Relaxed point defects in MnFeCo6 (Amm2)

Each is one defect in a periodic cell, named by the atoms that it adds and removes. Nearby atoms may have rearranged, and its site needn't be the most stable one. Unless it was free, the lattice is the bulk crystal's, which may come from another functional.

One interstitial N atom (Co48Fe8Mn8N, net moment 140 μB), relaxed in r2SCAN with the lattice free:
65
Lattice="0 -5.741 -7.9887 0 -5.7409 7.9887 -7.9932 5.741 0" pbc="T T T"
Co -1.988 -4.267 -7.919
Co -3.976 -2.874 -7.897
Mn -7.977 -0.009 -7.95
Co -7.97 -1.456 -5.963
Fe -5.985 -0.003 -5.966
Co -7.976 1.39 -5.954
Co -5.963 -2.874 -5.94
Co -1.988 -2.874 -5.93
Mn -7.959 -2.874 -3.952
Mn -3.92 -2.874 -3.976
N -1.988 -2.874 -4.002
Mn -0.056 -2.874 -3.976
Co -1.988 -7.201 -3.942
Co -1.988 -4.675 -3.918
Co -5.947 -4.33 -3.944
Co -5.947 -1.417 -3.944
Co -7.943 -0.06 -3.934
Co -4.026 0.053 -3.934
Co -6.023 1.411 -3.944
Fe -1.988 -8.615 -1.953
Co -3.989 -4.325 -1.963
Fe -5.967 -2.874 -1.967
Fe -1.988 -2.874 -1.992
Co -3.989 -1.422 -1.963
Co -7.981 1.416 -1.963
Fe -6.002 2.867 -1.967
Co -7.981 4.319 -1.963
Co -3.999 -7.198 -1.945
Co -1.988 -5.794 -1.888
Co -5.985 -5.744 -1.946
Co -7.971 -4.29 -1.945
Co -7.971 -1.457 -1.945
Co -5.985 -0.003 -1.946
Co -1.988 0.047 -1.888
Co -3.999 1.451 -1.945
Mn -3.992 -5.738 0.039
Co -1.988 -4.26 0.027
Co -3.985 -2.874 0.044
Co -1.988 -1.487 0.027
Mn -7.977 0.003 0.039
Mn -3.992 -0.009 0.039
Co -7.984 2.867 0.044
Co -0.001 -8.615 0.092
Co -1.988 -7.221 0.07
Co -5.987 -4.266 0.052
Co -5.987 -1.481 0.052
Co -5.983 1.475 0.052
Co -5.983 4.26 0.052
Co -3.993 -7.137 2.035
Fe -1.988 -5.693 1.999
Co -4 -4.292 2.026
Co -6.007 -2.874 2.049
Co -1.988 -2.874 2.034
Co -4 -1.455 2.026
Co -7.976 -1.397 2.035
Fe -1.988 -0.054 1.999
Fe -5.985 -0.003 2.023
Co -7.97 1.449 2.026
Co -3.993 1.39 2.035
Co -1.988 -4.287 4.047
Mn -4.011 -2.874 4.036
Co -6.023 -1.417 4.044
Co -1.988 -6.813 4.071
Co -4.026 -0.059 4.055
Co -7.943 0.053 4.055
